Relaxed structures from a DFT study of atomic Br adsorbed on Mo(110) precovered with 8.9 C per nm²

They can include metastable forms and reference structures, such as a clean host or a free molecule. Learned potentials proposed many of the starting structures, and made any amorphous part.

A slab (C10Mo64), relaxed in rev-vdW-DF2 with the first 32 atoms held:
74
Lattice="10.9074 0 0 -3.6358 10.2836 0 0 0 22.5" pbc="T T F"
Mo 0 0 6
Mo 2.727 0 6
Mo 5.454 0 6
Mo 8.181 0 6
Mo -0.909 2.571 6
Mo 1.818 2.571 6
Mo 4.545 2.571 6
Mo 7.272 2.571 6
Mo -1.818 5.142 6
Mo 0.909 5.142 6
Mo 3.636 5.142 6
Mo 6.363 5.142 6
Mo -2.727 7.713 6
Mo 0 7.713 6
Mo 2.727 7.713 6
Mo 5.454 7.713 6
Mo 0.909 1.285 8.226
Mo 3.636 1.285 8.226
Mo 6.363 1.285 8.226
Mo 9.089 1.285 8.226
Mo 0 3.856 8.226
Mo 2.727 3.856 8.226
Mo 5.454 3.856 8.226
Mo 8.181 3.856 8.226
Mo -0.909 6.427 8.226
Mo 1.818 6.427 8.226
Mo 4.545 6.427 8.226
Mo 7.272 6.427 8.226
Mo -1.818 8.998 8.226
Mo 0.909 8.998 8.226
Mo 3.636 8.998 8.226
Mo 6.363 8.998 8.226
Mo 5.355 0.056 10.33
Mo 1.826 2.532 10.397
Mo 4.554 2.601 10.384
Mo -1.801 5.123 10.431
Mo 5.488 7.744 10.394
Mo -0.931 10.27 10.429
Mo 0.011 0.042 10.475
Mo 7.303 2.527 10.47
Mo 3.626 5.143 10.491
Mo 6.38 5.126 10.473
Mo 0.91 5.15 10.511
Mo 8.156 7.644 10.461
Mo 0.019 7.718 10.458
Mo 4.531 10.276 10.526
Mo -0.864 2.572 10.61
Mo 2.758 7.751 10.588
C 2.918 9.527 11.839
Mo 6.379 1.213 12.648
Mo 3.726 1.292 12.576
Mo 2.203 3.613 12.607
Mo 5.134 3.72 12.591
Mo 8.08 3.928 12.601
Mo -0.827 6.335 12.619
Mo 4.951 6.561 12.62
Mo -1.831 8.812 12.619
Mo 6.518 9.076 12.593
C 0.768 5.037 12.727
C 6.511 5.256 12.658
Mo 2.156 6.523 12.841
Mo 0.93 9.041 12.762
Mo 1.068 1.157 12.933
C 3.608 5.042 12.903
Mo 9.073 1.255 12.968
Mo 7.565 6.628 13.628
Mo 3.832 8.96 13.577
Mo -0.454 3.672 13.66
C -0.853 10.202 13.666
C 9.05 5.196 14.007
C 5.737 7.854 13.962
C 7.574 0.552 14.143
C 2.112 8.117 14.115
C -0.359 1.781 14.199

A slab (C10Mo64), relaxed in rev-vdW-DF2 with the first 32 atoms held:
74
Lattice="10.9074 0 0 -3.6358 10.2836 0 0 0 22.5" pbc="T T F"
Mo 0 0 6
Mo 2.727 0 6
Mo 5.454 0 6
Mo 8.181 0 6
Mo -0.909 2.571 6
Mo 1.818 2.571 6
Mo 4.545 2.571 6
Mo 7.272 2.571 6
Mo -1.818 5.142 6
Mo 0.909 5.142 6
Mo 3.636 5.142 6
Mo 6.363 5.142 6
Mo -2.727 7.713 6
Mo 0 7.713 6
Mo 2.727 7.713 6
Mo 5.454 7.713 6
Mo 0.909 1.285 8.226
Mo 3.636 1.285 8.226
Mo 6.363 1.285 8.226
Mo 9.089 1.285 8.226
Mo 0 3.856 8.226
Mo 2.727 3.856 8.226
Mo 5.454 3.856 8.226
Mo 8.181 3.856 8.226
Mo -0.909 6.427 8.226
Mo 1.818 6.427 8.226
Mo 4.545 6.427 8.226
Mo 7.272 6.427 8.226
Mo -1.818 8.998 8.226
Mo 0.909 8.998 8.226
Mo 3.636 8.998 8.226
Mo 6.363 8.998 8.226
Mo -3.527 10.226 10.34
Mo 5.373 0.081 10.363
Mo 1.785 2.52 10.415
Mo 4.518 2.602 10.396
Mo 9.082 5.134 10.426
Mo 5.486 7.736 10.4
Mo -0.909 10.269 10.434
Mo 7.231 2.565 10.49
Mo 0.877 5.137 10.518
Mo 3.592 5.136 10.504
Mo 6.351 5.134 10.505
Mo 8.167 7.629 10.469
Mo 0.023 7.72 10.461
Mo 8.186 0.008 10.589
Mo 9.959 2.552 10.628
Mo 2.773 7.788 10.635
C 9.858 0.794 11.817
C 2.918 9.564 11.899
Mo 3.616 1.254 12.601
Mo 6.316 1.258 12.613
Mo 2.127 3.595 12.642
Mo 5.095 3.726 12.604
Mo -0.863 6.365 12.618
Mo 4.883 6.58 12.634
Mo -1.84 8.908 12.623
Mo 6.488 9.094 12.588
Mo 8.106 3.982 12.67
C 0.669 4.997 12.742
C 6.479 5.261 12.692
Mo 0.934 9.036 12.712
Mo 2.084 6.492 12.822
C 3.548 5.029 12.905
Mo 0.8 1.247 12.993
Mo 8.814 1.5 13.3
Mo 7.495 6.692 13.625
Mo 3.775 8.832 13.57
C 2.46 0.123 13.746
Mo -0.492 3.843 13.981
C 5.705 7.877 13.995
C 9.005 5.34 14.084
C 2.093 8.092 14.127
C -0.518 1.889 14.405

A slab (C10Mo64), relaxed in rev-vdW-DF2 with the first 32 atoms held:
74
Lattice="10.9074 0 0 -3.6358 10.2836 0 0 0 22.5" pbc="T T F"
Mo 0 0 6
Mo 2.727 0 6
Mo 5.454 0 6
Mo 8.181 0 6
Mo -0.909 2.571 6
Mo 1.818 2.571 6
Mo 4.545 2.571 6
Mo 7.272 2.571 6
Mo -1.818 5.142 6
Mo 0.909 5.142 6
Mo 3.636 5.142 6
Mo 6.363 5.142 6
Mo -2.727 7.713 6
Mo 0 7.713 6
Mo 2.727 7.713 6
Mo 5.454 7.713 6
Mo 0.909 1.285 8.226
Mo 3.636 1.285 8.226
Mo 6.363 1.285 8.226
Mo 9.089 1.285 8.226
Mo 0 3.856 8.226
Mo 2.727 3.856 8.226
Mo 5.454 3.856 8.226
Mo 8.181 3.856 8.226
Mo -0.909 6.427 8.226
Mo 1.818 6.427 8.226
Mo 4.545 6.427 8.226
Mo 7.272 6.427 8.226
Mo -1.818 8.998 8.226
Mo 0.909 8.998 8.226
Mo 3.636 8.998 8.226
Mo 6.363 8.998 8.226
Mo 5.369 0.058 10.328
Mo -3.552 10.233 10.313
Mo 1.785 2.532 10.389
Mo 4.502 2.566 10.45
Mo -1.816 5.137 10.434
Mo 0.037 7.715 10.438
Mo 5.487 7.735 10.399
Mo 7.234 2.571 10.485
Mo 0.885 5.133 10.513
Mo 3.61 5.128 10.501
Mo 6.367 5.13 10.51
Mo 8.189 7.663 10.527
Mo -0.919 10.26 10.46
Mo 8.161 0.03 10.607
Mo 9.943 2.547 10.605
Mo 2.787 7.759 10.581
C 9.814 0.81 11.8
C 2.935 9.556 11.871
Mo 3.598 1.185 12.572
Mo 2.196 3.612 12.628
Mo 5.133 3.722 12.609
Mo -0.813 6.402 12.617
Mo 4.932 6.577 12.639
Mo -1.812 8.962 12.599
Mo 0.955 9.001 12.641
Mo 6.522 9.132 12.598
Mo 6.29 1.23 12.704
Mo 8.148 4.01 12.677
C 0.723 5.012 12.731
C 6.51 5.27 12.725
Mo 0.812 1.317 12.771
Mo 2.138 6.517 12.846
C 3.596 5.035 12.907
Mo 8.911 1.531 13.433
Mo 7.549 6.726 13.626
Mo 3.76 9 13.658
C 5.662 7.926 13.946
Mo -0.428 3.893 13.984
C -1.864 5.381 14.08
C 2.081 8.079 14.114
C 7.351 0.575 14.312
C -0.329 1.947 14.368

A slab (C10Mo64), relaxed in rev-vdW-DF2 with the first 32 atoms held:
74
Lattice="10.9074 0 0 -3.6358 10.2836 0 0 0 22.5" pbc="T T F"
Mo 0 0 6
Mo 2.727 0 6
Mo 5.454 0 6
Mo 8.181 0 6
Mo -0.909 2.571 6
Mo 1.818 2.571 6
Mo 4.545 2.571 6
Mo 7.272 2.571 6
Mo -1.818 5.142 6
Mo 0.909 5.142 6
Mo 3.636 5.142 6
Mo 6.363 5.142 6
Mo -2.727 7.713 6
Mo 0 7.713 6
Mo 2.727 7.713 6
Mo 5.454 7.713 6
Mo 0.909 1.285 8.226
Mo 3.636 1.285 8.226
Mo 6.363 1.285 8.226
Mo 9.089 1.285 8.226
Mo 0 3.856 8.226
Mo 2.727 3.856 8.226
Mo 5.454 3.856 8.226
Mo 8.181 3.856 8.226
Mo -0.909 6.427 8.226
Mo 1.818 6.427 8.226
Mo 4.545 6.427 8.226
Mo 7.272 6.427 8.226
Mo -1.818 8.998 8.226
Mo 0.909 8.998 8.226
Mo 3.636 8.998 8.226
Mo 6.363 8.998 8.226
Mo -3.541 10.228 10.307
Mo 5.358 0.074 10.36
Mo 1.791 2.525 10.397
Mo -1.817 5.139 10.428
Mo 0.028 7.715 10.441
Mo 5.498 7.736 10.391
Mo -0.928 10.252 10.446
Mo 4.496 2.571 10.469
Mo 7.226 2.581 10.497
Mo 0.876 5.136 10.509
Mo 3.603 5.125 10.509
Mo 6.358 5.135 10.496
Mo 8.189 7.655 10.536
Mo 8.165 0.013 10.578
Mo 9.935 2.559 10.597
Mo 2.788 7.775 10.601
C 9.804 0.8 11.758
C 2.936 9.523 11.856
Mo 2.161 3.619 12.619
Mo -0.82 6.409 12.633
Mo 4.912 6.597 12.632
Mo -1.813 8.963 12.599
Mo 0.938 8.977 12.647
Mo 6.519 9.139 12.612
Mo 3.576 1.19 12.67
Mo 6.395 1.178 12.715
Mo 5.126 3.727 12.715
Mo 8.146 4.023 12.658
C 0.696 5.003 12.738
C 6.516 5.293 12.674
Mo 0.777 1.314 12.783
Mo 2.112 6.496 12.81
C 3.58 5.051 12.879
Mo 8.858 1.521 13.3
Mo 7.525 6.73 13.623
Mo 3.781 8.852 13.569
C 4.944 2.065 13.808
Mo -0.467 3.86 13.971
C 5.728 7.898 13.993
C -1.876 5.376 14.085
C 2.11 8.092 14.111
C -0.426 1.898 14.342

A slab (BrC10Mo64), relaxed in rev-vdW-DF2 with the first 32 atoms held:
75
Lattice="10.9074 0 0 -3.6358 10.2836 0 0 0 22.5" pbc="T T F"
Mo 0 0 6
Mo 2.727 0 6
Mo 5.454 0 6
Mo 8.181 0 6
Mo -0.909 2.571 6
Mo 1.818 2.571 6
Mo 4.545 2.571 6
Mo 7.272 2.571 6
Mo -1.818 5.142 6
Mo 0.909 5.142 6
Mo 3.636 5.142 6
Mo 6.363 5.142 6
Mo -2.727 7.713 6
Mo 0 7.713 6
Mo 2.727 7.713 6
Mo 5.454 7.713 6
Mo 0.909 1.285 8.226
Mo 3.636 1.285 8.226
Mo 6.363 1.285 8.226
Mo 9.089 1.285 8.226
Mo 0 3.856 8.226
Mo 2.727 3.856 8.226
Mo 5.454 3.856 8.226
Mo 8.181 3.856 8.226
Mo -0.909 6.427 8.226
Mo 1.818 6.427 8.226
Mo 4.545 6.427 8.226
Mo 7.272 6.427 8.226
Mo -1.818 8.998 8.226
Mo 0.909 8.998 8.226
Mo 3.636 8.998 8.226
Mo 6.363 8.998 8.226
Mo 2.72 0.002 10.428
Mo 5.367 0.029 10.367
Mo 1.778 2.54 10.424
Mo 4.525 2.574 10.444
Mo -1.799 5.146 10.38
Mo 0.004 7.723 10.417
Mo 5.505 7.74 10.387
Mo -3.555 10.255 10.359
Mo 0.884 5.144 10.528
Mo 3.625 5.122 10.509
Mo 6.365 5.161 10.487
Mo 2.768 7.722 10.497
Mo 8.182 7.651 10.479
Mo 7.214 2.576 10.58
Mo 9.951 2.554 10.583
Mo 4.458 10.251 10.793
C 9.813 0.87 11.851
C 2.862 9.31 11.902
Mo 3.519 1.232 12.625
Mo 2.208 3.655 12.639
Mo 5.25 3.763 12.623
C 6.596 5.479 12.606
Mo -0.752 6.464 12.642
Mo 0.851 8.886 12.587
Mo -1.853 8.988 12.642
Mo 6.44 9.163 12.601
Mo 8.243 4.281 12.682
C 0.745 5.067 12.747
Mo 2.167 6.568 12.708
Mo 4.94 6.612 12.663
Mo 6.102 0.96 12.778
C 7.05 2.692 12.892
C 3.633 5.069 12.926
Mo 0.724 1.378 12.988
Mo 8.811 1.611 13.388
Mo 3.931 8.975 13.541
Mo 7.555 6.845 13.714
C 2.256 0.251 13.786
Mo -0.447 3.993 14.031
C 5.743 7.914 14.059
C -1.788 5.562 14.219
C -0.518 2.026 14.452
Br 7.12 0.576 15.27

A slab (BrC10Mo64), relaxed in rev-vdW-DF2 with the first 32 atoms held:
75
Lattice="10.9074 0 0 -3.6358 10.2836 0 0 0 22.5" pbc="T T F"
Mo 0 0 6
Mo 2.727 0 6
Mo 5.454 0 6
Mo 8.181 0 6
Mo -0.909 2.571 6
Mo 1.818 2.571 6
Mo 4.545 2.571 6
Mo 7.272 2.571 6
Mo -1.818 5.142 6
Mo 0.909 5.142 6
Mo 3.636 5.142 6
Mo 6.363 5.142 6
Mo -2.727 7.713 6
Mo 0 7.713 6
Mo 2.727 7.713 6
Mo 5.454 7.713 6
Mo 0.909 1.285 8.226
Mo 3.636 1.285 8.226
Mo 6.363 1.285 8.226
Mo 9.089 1.285 8.226
Mo 0 3.856 8.226
Mo 2.727 3.856 8.226
Mo 5.454 3.856 8.226
Mo 8.181 3.856 8.226
Mo -0.909 6.427 8.226
Mo 1.818 6.427 8.226
Mo 4.545 6.427 8.226
Mo 7.272 6.427 8.226
Mo -1.818 8.998 8.226
Mo 0.909 8.998 8.226
Mo 3.636 8.998 8.226
Mo 6.363 8.998 8.226
Mo -3.541 10.235 10.347
Mo 2.726 0.004 10.435
Mo 5.387 0.023 10.377
Mo 1.797 2.539 10.414
Mo 4.545 2.604 10.425
Mo -1.792 5.155 10.368
Mo 8.168 7.637 10.449
Mo 0.016 7.733 10.447
Mo 5.484 7.749 10.384
Mo 0.885 5.132 10.531
Mo 3.616 5.133 10.522
Mo 6.353 5.179 10.489
Mo 8.166 0.01 10.574
Mo 7.238 2.585 10.558
Mo 9.948 2.568 10.628
Mo 2.746 7.734 10.572
C 9.819 0.809 11.825
C 2.996 9.374 11.867
Mo 3.58 1.288 12.598
Mo 5.266 3.753 12.633
C 6.553 5.51 12.619
Mo -0.791 6.445 12.641
Mo -1.91 8.885 12.604
Mo 6.395 9.125 12.602
Mo 6.215 0.982 12.665
Mo 2.179 3.607 12.656
Mo 8.197 4.314 12.657
C 0.667 4.981 12.718
Mo 4.88 6.628 12.656
Mo 2.123 6.475 12.825
Mo 0.834 9.037 12.83
Mo 0.89 1.17 12.872
C 3.611 5.014 12.894
C 7.054 2.711 13.082
Mo 8.865 1.718 13.267
Mo 3.69 8.824 13.686
C -0.92 10.196 13.722
Mo 7.52 6.819 13.77
Mo -0.531 3.918 13.959
C 5.646 7.949 14.065
C -1.802 5.51 14.203
C 1.986 8.012 14.159
Br -0.312 1.632 15.242

A slab (BrC10Mo64), relaxed in rev-vdW-DF2 with the first 32 atoms held:
75
Lattice="10.9074 0 0 -3.6358 10.2836 0 0 0 22.5" pbc="T T F"
Mo 0 0 6
Mo 2.727 0 6
Mo 5.454 0 6
Mo 8.181 0 6
Mo -0.909 2.571 6
Mo 1.818 2.571 6
Mo 4.545 2.571 6
Mo 7.272 2.571 6
Mo -1.818 5.142 6
Mo 0.909 5.142 6
Mo 3.636 5.142 6
Mo 6.363 5.142 6
Mo -2.727 7.713 6
Mo 0 7.713 6
Mo 2.727 7.713 6
Mo 5.454 7.713 6
Mo 0.909 1.285 8.226
Mo 3.636 1.285 8.226
Mo 6.363 1.285 8.226
Mo 9.089 1.285 8.226
Mo 0 3.856 8.226
Mo 2.727 3.856 8.226
Mo 5.454 3.856 8.226
Mo 8.181 3.856 8.226
Mo -0.909 6.427 8.226
Mo 1.818 6.427 8.226
Mo 4.545 6.427 8.226
Mo 7.272 6.427 8.226
Mo -1.818 8.998 8.226
Mo 0.909 8.998 8.226
Mo 3.636 8.998 8.226
Mo 6.363 8.998 8.226
Mo 5.383 0.009 10.376
Mo 1.776 2.542 10.431
Mo 4.533 2.588 10.444
Mo -1.801 5.152 10.388
Mo 0.002 7.724 10.431
Mo 5.503 7.751 10.364
Mo -3.542 10.246 10.351
Mo -0.902 10.281 10.441
Mo 7.22 2.59 10.544
Mo 0.881 5.147 10.538
Mo 3.606 5.128 10.514
Mo 6.359 5.168 10.494
Mo 2.749 7.723 10.493
Mo 8.184 7.652 10.474
Mo 9.948 2.57 10.601
Mo 4.481 10.275 10.68
C 9.81 0.842 11.81
C 2.938 9.284 11.919
Mo 3.521 1.243 12.62
Mo 2.196 3.651 12.645
Mo 5.249 3.764 12.641
C 6.553 5.505 12.612
Mo -0.8 6.456 12.63
Mo 4.899 6.662 12.622
Mo -1.866 8.979 12.641
Mo 6.444 9.164 12.592
Mo 6.139 0.98 12.659
Mo 8.182 4.276 12.701
Mo 2.147 6.56 12.723
Mo 0.88 8.936 12.677
C 0.721 5.065 12.753
C 3.626 5.072 12.907
Mo 0.715 1.347 12.977
C 6.999 2.698 13.105
Mo 8.778 1.582 13.307
Mo 7.511 6.862 13.725
Mo 3.848 9.001 13.671
C 2.284 0.232 13.783
Mo -0.474 3.968 14.003
C 5.671 7.959 14.046
C -1.823 5.544 14.185
C -0.581 2.002 14.413
Br 1.852 7.983 15.034

A slab (C10Mo64), relaxed in rev-vdW-DF2 with the first 32 atoms held:
74
Lattice="10.9074 0 0 -3.6358 10.2836 0 0 0 22.5" pbc="T T F"
Mo 0 0 6
Mo 2.727 0 6
Mo 5.454 0 6
Mo 8.181 0 6
Mo -0.909 2.571 6
Mo 1.818 2.571 6
Mo 4.545 2.571 6
Mo 7.272 2.571 6
Mo -1.818 5.142 6
Mo 0.909 5.142 6
Mo 3.636 5.142 6
Mo 6.363 5.142 6
Mo -2.727 7.713 6
Mo 0 7.713 6
Mo 2.727 7.713 6
Mo 5.454 7.713 6
Mo 0.909 1.285 8.226
Mo 3.636 1.285 8.226
Mo 6.363 1.285 8.226
Mo 9.089 1.285 8.226
Mo 0 3.856 8.226
Mo 2.727 3.856 8.226
Mo 5.454 3.856 8.226
Mo 8.181 3.856 8.226
Mo -0.909 6.427 8.226
Mo 1.818 6.427 8.226
Mo 4.545 6.427 8.226
Mo 7.272 6.427 8.226
Mo -1.818 8.998 8.226
Mo 0.909 8.998 8.226
Mo 3.636 8.998 8.226
Mo 6.363 8.998 8.226
Mo -3.559 10.261 10.337
Mo 2.722 0.014 10.424
Mo 1.774 2.564 10.431
Mo 4.535 2.593 10.43
Mo -1.803 5.15 10.392
Mo -0.018 7.73 10.416
Mo 5.5 7.739 10.354
Mo 1.756 10.274 10.418
Mo 3.618 5.135 10.508
Mo 0.871 5.161 10.534
Mo 6.363 5.163 10.491
Mo 8.174 7.647 10.468
Mo 2.75 7.721 10.453
Mo 7.224 2.583 10.568
Mo 9.954 2.561 10.591
Mo 4.42 10.21 10.852
C 9.84 0.86 11.828
C 2.858 9.051 12.111
Mo 3.529 1.297 12.603
Mo 2.205 3.704 12.644
Mo 5.252 3.772 12.631
C 6.558 5.505 12.621
Mo 4.932 6.678 12.641
Mo -1.891 8.973 12.621
Mo 6.439 9.167 12.59
Mo 6.127 0.934 12.683
Mo 8.199 4.284 12.694
Mo -0.76 6.487 12.652
Mo 2.168 6.673 12.688
Mo 0.752 9.015 12.667
C 0.765 5.132 12.765
C 3.627 5.132 12.881
Mo 0.759 1.339 12.996
C 7.019 2.672 13.002
Mo 8.801 1.589 13.325
Mo 7.527 6.859 13.736
Mo 4.034 9.128 13.709
C 2.379 0.187 13.761
Mo -0.448 3.978 13.984
C 5.747 7.947 14.101
C -1.794 5.542 14.186
C -0.528 2.01 14.412
